Relaxed structures from a DFT study of CH3CH(CH3)CH2CH(CH3)CH3 adsorbed on Ru(0001)

They can include metastable forms and reference structures, such as a clean host or a free molecule. Learned potentials proposed many of the starting structures, and made any amorphous part.

A slab (C7H16Ru64), relaxed in rev-vdW-DF2 with the first 32 atoms held:
87
Lattice="10.8425 0 0 -5.4212 9.3898 0 0 0 25" pbc="T T F"
Ru 0 1.565 6
Ru 2.711 1.565 6
Ru 5.421 1.565 6
Ru 8.132 1.565 6
Ru -1.355 3.912 6
Ru 1.355 3.912 6
Ru 4.066 3.912 6
Ru 6.777 3.912 6
Ru -2.711 6.26 6
Ru 0 6.26 6
Ru 2.711 6.26 6
Ru 5.421 6.26 6
Ru -4.066 8.607 6
Ru -1.355 8.607 6
Ru 1.355 8.607 6
Ru 4.066 8.607 6
Ru 1.355 0.783 8.138
Ru 4.066 0.783 8.138
Ru 6.777 0.783 8.138
Ru 9.487 0.783 8.138
Ru 0 3.13 8.138
Ru 2.711 3.13 8.138
Ru 5.421 3.13 8.138
Ru 8.132 3.13 8.138
Ru -1.355 5.477 8.138
Ru 1.355 5.477 8.138
Ru 4.066 5.477 8.138
Ru 6.777 5.477 8.138
Ru -2.711 7.825 8.138
Ru 0 7.825 8.138
Ru 2.711 7.825 8.138
Ru 5.421 7.825 8.138
Ru 0.007 1.563 10.269
Ru 2.719 1.562 10.273
Ru 5.429 1.561 10.266
Ru 8.137 1.561 10.27
Ru -1.347 3.91 10.267
Ru 1.362 3.908 10.272
Ru 4.073 3.909 10.267
Ru 6.782 3.908 10.268
Ru -2.702 6.255 10.267
Ru 0.004 6.255 10.271
Ru 2.718 6.258 10.269
Ru 5.426 6.255 10.27
Ru -4.057 8.602 10.27
Ru -1.35 8.604 10.273
Ru 1.365 8.603 10.268
Ru 4.07 8.602 10.272
Ru 1.36 0.782 12.334
Ru 4.064 0.792 12.331
Ru 6.786 0.788 12.331
Ru 9.487 0.78 12.334
Ru -0.002 3.12 12.333
Ru 2.719 3.117 12.33
Ru 5.423 3.127 12.333
Ru 8.136 3.131 12.334
Ru -1.371 5.463 12.326
Ru 1.359 5.468 12.346
Ru 4.077 5.48 12.332
Ru 6.782 5.475 12.333
Ru -2.717 7.824 12.331
Ru 0.001 7.831 12.344
Ru 2.733 7.837 12.329
Ru 5.423 7.822 12.334
H 1.255 5.532 14.424
H 0.117 7.729 14.403
H 3.583 5.737 15.281
H 3.044 4.041 15.391
H -1.601 6.308 15.421
H 4.836 0.464 15.508
C 0.04 7.765 15.541
H 6.601 0.24 15.596
C 1.426 5.497 15.551
H -2.116 7.992 15.59
H 0.712 3.454 15.704
C 2.87 5.058 15.778
H 2.14 7.5 15.81
H -0.586 4.651 15.855
C -1.353 7.262 15.907
C 0.213 9.229 15.939
C 0.462 4.45 16.104
C 1.223 6.934 16.057
H 3.101 5.056 16.857
H -1.442 7.128 16.998
H 0.169 9.332 17.036
H 0.55 4.402 17.203
H 1.17 6.907 17.164

A slab (C7H16Ru64), relaxed in rev-vdW-DF2 with the first 32 atoms held:
87
Lattice="10.8425 0 0 -5.4212 9.3898 0 0 0 25" pbc="T T F"
Ru 0 1.565 6
Ru 2.711 1.565 6
Ru 5.421 1.565 6
Ru 8.132 1.565 6
Ru -1.355 3.912 6
Ru 1.355 3.912 6
Ru 4.066 3.912 6
Ru 6.777 3.912 6
Ru -2.711 6.26 6
Ru 0 6.26 6
Ru 2.711 6.26 6
Ru 5.421 6.26 6
Ru -4.066 8.607 6
Ru -1.355 8.607 6
Ru 1.355 8.607 6
Ru 4.066 8.607 6
Ru 1.355 0.783 8.138
Ru 4.066 0.783 8.138
Ru 6.777 0.783 8.138
Ru 9.487 0.783 8.138
Ru 0 3.13 8.138
Ru 2.711 3.13 8.138
Ru 5.421 3.13 8.138
Ru 8.132 3.13 8.138
Ru -1.355 5.477 8.138
Ru 1.355 5.477 8.138
Ru 4.066 5.477 8.138
Ru 6.777 5.477 8.138
Ru -2.711 7.825 8.138
Ru 0 7.825 8.138
Ru 2.711 7.825 8.138
Ru 5.421 7.825 8.138
Ru 0.005 1.561 10.269
Ru 2.718 1.562 10.269
Ru 5.429 1.562 10.271
Ru 8.139 1.56 10.267
Ru -1.349 3.908 10.268
Ru 1.363 3.91 10.268
Ru 4.073 3.908 10.272
Ru 6.783 3.909 10.268
Ru -2.705 6.255 10.269
Ru 0.009 6.255 10.268
Ru 2.714 6.255 10.27
Ru 5.43 6.258 10.268
Ru -4.062 8.602 10.272
Ru -1.347 8.603 10.27
Ru 1.361 8.604 10.273
Ru 4.075 8.603 10.268
Ru 1.355 0.78 12.333
Ru 4.069 0.781 12.332
Ru 6.777 0.794 12.33
Ru 9.495 0.787 12.332
Ru 0.004 3.131 12.333
Ru 2.707 3.12 12.331
Ru 5.432 3.119 12.331
Ru 8.132 3.127 12.335
Ru -1.351 5.476 12.333
Ru 1.34 5.463 12.327
Ru 4.072 5.468 12.345
Ru 6.788 5.476 12.331
Ru -2.71 7.821 12.333
Ru -0.006 7.82 12.331
Ru 2.711 7.832 12.345
Ru 5.445 7.836 12.328
H 3.98 5.574 14.398
H 2.786 7.738 14.422
H 0.485 7.538 15.337
H 1.027 9.234 15.427
H 4.663 3.425 15.476
H 2.897 3.653 15.537
C 4.044 5.514 15.536
H 5.694 6.965 15.468
H 6.198 5.275 15.601
C 2.648 7.778 15.553
H 8.779 0.433 15.693
H 1.943 5.774 15.812
C 1.21 8.219 15.814
H 4.666 8.632 15.787
C 3.86 4.044 15.904
C 5.436 6.001 15.926
C 2.86 6.342 16.056
C 3.626 8.826 16.078
H 1.006 8.226 16.898
H 3.883 3.922 17
H 5.513 6.107 17.021
H 2.916 6.367 17.163
H 3.579 8.866 17.179

A slab (C7H16Ru64), relaxed in rev-vdW-DF2 with the first 32 atoms held:
87
Lattice="10.8425 0 0 -5.4212 9.3898 0 0 0 25" pbc="T T F"
Ru 0 1.565 6
Ru 2.711 1.565 6
Ru 5.421 1.565 6
Ru 8.132 1.565 6
Ru -1.355 3.912 6
Ru 1.355 3.912 6
Ru 4.066 3.912 6
Ru 6.777 3.912 6
Ru -2.711 6.26 6
Ru 0 6.26 6
Ru 2.711 6.26 6
Ru 5.421 6.26 6
Ru -4.066 8.607 6
Ru -1.355 8.607 6
Ru 1.355 8.607 6
Ru 4.066 8.607 6
Ru 1.355 0.783 8.138
Ru 4.066 0.783 8.138
Ru 6.777 0.783 8.138
Ru 9.487 0.783 8.138
Ru 0 3.13 8.138
Ru 2.711 3.13 8.138
Ru 5.421 3.13 8.138
Ru 8.132 3.13 8.138
Ru -1.355 5.477 8.138
Ru 1.355 5.477 8.138
Ru 4.066 5.477 8.138
Ru 6.777 5.477 8.138
Ru -2.711 7.825 8.138
Ru 0 7.825 8.138
Ru 2.711 7.825 8.138
Ru 5.421 7.825 8.138
Ru 0.009 1.56 10.27
Ru 2.719 1.56 10.267
Ru 5.427 1.559 10.269
Ru 8.137 1.559 10.269
Ru -1.348 3.912 10.271
Ru 1.362 3.91 10.27
Ru 4.073 3.909 10.268
Ru 6.783 3.91 10.27
Ru -2.702 6.254 10.269
Ru 0.006 6.255 10.268
Ru 2.717 6.256 10.268
Ru 5.428 6.256 10.266
Ru -4.061 8.604 10.272
Ru -1.348 8.606 10.271
Ru 1.362 8.604 10.273
Ru 4.073 8.602 10.272
Ru 1.35 0.791 12.329
Ru 4.074 0.802 12.328
Ru 6.783 0.787 12.334
Ru 9.49 0.779 12.334
Ru 0.003 3.129 12.332
Ru 2.715 3.127 12.331
Ru 5.422 3.128 12.334
Ru 8.134 3.131 12.333
Ru -1.357 5.453 12.328
Ru 1.36 5.467 12.332
Ru 4.071 5.477 12.334
Ru 6.777 5.467 12.332
Ru -2.714 7.821 12.344
Ru 0.012 7.825 12.347
Ru 2.726 7.825 12.33
Ru 5.413 7.821 12.332
H -2.564 7.836 14.399
H -0.087 7.798 14.466
H 3.606 0.627 15.222
H 0.592 5.522 15.2
H 1.849 0.543 15.419
H 1.967 6.645 15.382
H 6.064 7.826 15.524
C -2.607 7.993 15.529
C 0.011 7.596 15.583
C 0.956 6.408 15.749
C 2.801 0.108 15.765
H 6.906 6.274 15.757
H 1.625 9.036 15.771
H -1.565 6.163 15.868
C -3.907 7.348 15.999
H 5.449 0.36 16.059
C -1.396 7.233 16.085
C 0.631 8.846 16.206
H 2.909 0.334 16.84
H 1.038 6.134 16.814
H -4.014 7.457 17.091
H -1.406 7.325 17.19
H 0.761 8.696 17.291

A slab (C7H16Ru64), relaxed in rev-vdW-DF2 with the first 32 atoms held:
87
Lattice="10.8425 0 0 -5.4212 9.3898 0 0 0 25" pbc="T T F"
Ru 0 1.565 6
Ru 2.711 1.565 6
Ru 5.421 1.565 6
Ru 8.132 1.565 6
Ru -1.355 3.912 6
Ru 1.355 3.912 6
Ru 4.066 3.912 6
Ru 6.777 3.912 6
Ru -2.711 6.26 6
Ru 0 6.26 6
Ru 2.711 6.26 6
Ru 5.421 6.26 6
Ru -4.066 8.607 6
Ru -1.355 8.607 6
Ru 1.355 8.607 6
Ru 4.066 8.607 6
Ru 1.355 0.783 8.138
Ru 4.066 0.783 8.138
Ru 6.777 0.783 8.138
Ru 9.487 0.783 8.138
Ru 0 3.13 8.138
Ru 2.711 3.13 8.138
Ru 5.421 3.13 8.138
Ru 8.132 3.13 8.138
Ru -1.355 5.477 8.138
Ru 1.355 5.477 8.138
Ru 4.066 5.477 8.138
Ru 6.777 5.477 8.138
Ru -2.711 7.825 8.138
Ru 0 7.825 8.138
Ru 2.711 7.825 8.138
Ru 5.421 7.825 8.138
Ru 0.009 1.562 10.272
Ru 2.716 1.561 10.271
Ru 5.429 1.562 10.271
Ru 8.136 1.561 10.271
Ru -1.349 3.907 10.269
Ru 1.363 3.908 10.267
Ru 4.073 3.907 10.265
Ru 6.783 3.908 10.269
Ru -2.705 6.258 10.277
Ru 0.007 6.259 10.271
Ru 2.716 6.256 10.269
Ru 5.429 6.256 10.267
Ru -4.057 8.603 10.268
Ru -1.348 8.601 10.272
Ru 1.36 8.603 10.27
Ru 4.073 8.602 10.267
Ru 1.341 0.784 12.33
Ru 6.792 0.784 12.329
Ru 9.49 0.78 12.333
Ru 0.01 3.118 12.328
Ru 2.703 3.144 12.327
Ru 5.434 3.143 12.33
Ru 8.126 3.118 12.331
Ru -1.354 5.471 12.345
Ru 1.374 5.475 12.327
Ru 4.068 5.471 12.333
Ru 6.765 5.474 12.33
Ru -2.725 7.82 12.337
Ru 0.018 7.822 12.337
Ru 2.712 7.823 12.333
Ru 5.424 7.823 12.332
Ru 4.07 0.785 12.353
H 3.711 0.895 14.422
H -1.605 5.559 14.572
H -0.199 7.637 14.818
H -2.6 7.829 14.889
H 0.035 5.196 15.222
H 5.236 0.525 15.322
H 1.443 0.468 15.399
C 4.198 0.864 15.439
C -0.911 5.714 15.438
C -0.708 7.199 15.716
H 4.203 1.91 15.782
C -2.068 7.89 15.871
H -1.401 5.207 16.288
C -2.075 9.352 16.329
C 1.91 0.487 16.4
H -2.69 7.299 16.57
H 1.878 1.525 16.763
H 1.169 6.848 16.755
C 0.225 7.391 16.913
H 0.473 8.448 17.083
H -4.132 9.259 17.067
H 3.779 0.003 17.347
H -0.24 7.001 17.833

A slab (C7H16Ru64), relaxed in rev-vdW-DF2 with the first 32 atoms held:
87
Lattice="10.8425 0 0 -5.4212 9.3898 0 0 0 25" pbc="T T F"
Ru 0 1.565 6
Ru 2.711 1.565 6
Ru 5.421 1.565 6
Ru 8.132 1.565 6
Ru -1.355 3.912 6
Ru 1.355 3.912 6
Ru 4.066 3.912 6
Ru 6.777 3.912 6
Ru -2.711 6.26 6
Ru 0 6.26 6
Ru 2.711 6.26 6
Ru 5.421 6.26 6
Ru -4.066 8.607 6
Ru -1.355 8.607 6
Ru 1.355 8.607 6
Ru 4.066 8.607 6
Ru 1.355 0.783 8.138
Ru 4.066 0.783 8.138
Ru 6.777 0.783 8.138
Ru 9.487 0.783 8.138
Ru 0 3.13 8.138
Ru 2.711 3.13 8.138
Ru 5.421 3.13 8.138
Ru 8.132 3.13 8.138
Ru -1.355 5.477 8.138
Ru 1.355 5.477 8.138
Ru 4.066 5.477 8.138
Ru 6.777 5.477 8.138
Ru -2.711 7.825 8.138
Ru 0 7.825 8.138
Ru 2.711 7.825 8.138
Ru 5.421 7.825 8.138
Ru 0.005 1.56 10.271
Ru 2.718 1.559 10.268
Ru 5.43 1.56 10.27
Ru 8.138 1.558 10.271
Ru -1.349 3.909 10.269
Ru 1.36 3.91 10.272
Ru 4.075 3.91 10.27
Ru 6.783 3.909 10.272
Ru -2.704 6.254 10.266
Ru 0.007 6.257 10.266
Ru 2.718 6.254 10.27
Ru 5.429 6.256 10.267
Ru -4.061 8.603 10.269
Ru -1.347 8.603 10.27
Ru 1.36 8.606 10.274
Ru 4.074 8.607 10.275
Ru 1.357 0.78 12.333
Ru 4.069 0.782 12.332
Ru 6.761 0.786 12.337
Ru 9.506 0.785 12.337
Ru 0.014 3.133 12.327
Ru 2.714 3.13 12.332
Ru 5.413 3.131 12.329
Ru 8.132 3.133 12.346
Ru -1.345 5.489 12.33
Ru 1.348 5.458 12.328
Ru 4.077 5.464 12.328
Ru 6.772 5.487 12.331
Ru -2.709 7.819 12.333
Ru -0.018 7.821 12.33
Ru 5.439 7.823 12.329
Ru 2.717 7.82 12.351
H 2.324 7.696 14.401
H 7.897 3.042 14.58
H 9.284 0.946 14.812
H 6.882 0.773 14.862
H -1.303 3.38 15.234
H 3.849 8.053 15.31
C 8.587 2.872 15.446
C 2.808 7.722 15.42
H 0.057 8.147 15.355
C 8.773 1.382 15.71
H 2.802 6.676 15.762
C 7.405 0.704 15.85
H 8.102 3.375 16.3
C 1.958 8.63 16.304
C 0.516 8.12 16.361
H 6.781 1.299 16.544
H 0.469 7.081 16.719
H -0.197 1.706 16.765
C 9.696 1.17 16.911
H -0.105 8.742 17.023
H 9.933 0.109 17.073
H 2.381 8.582 17.327
H 9.228 1.556 17.833
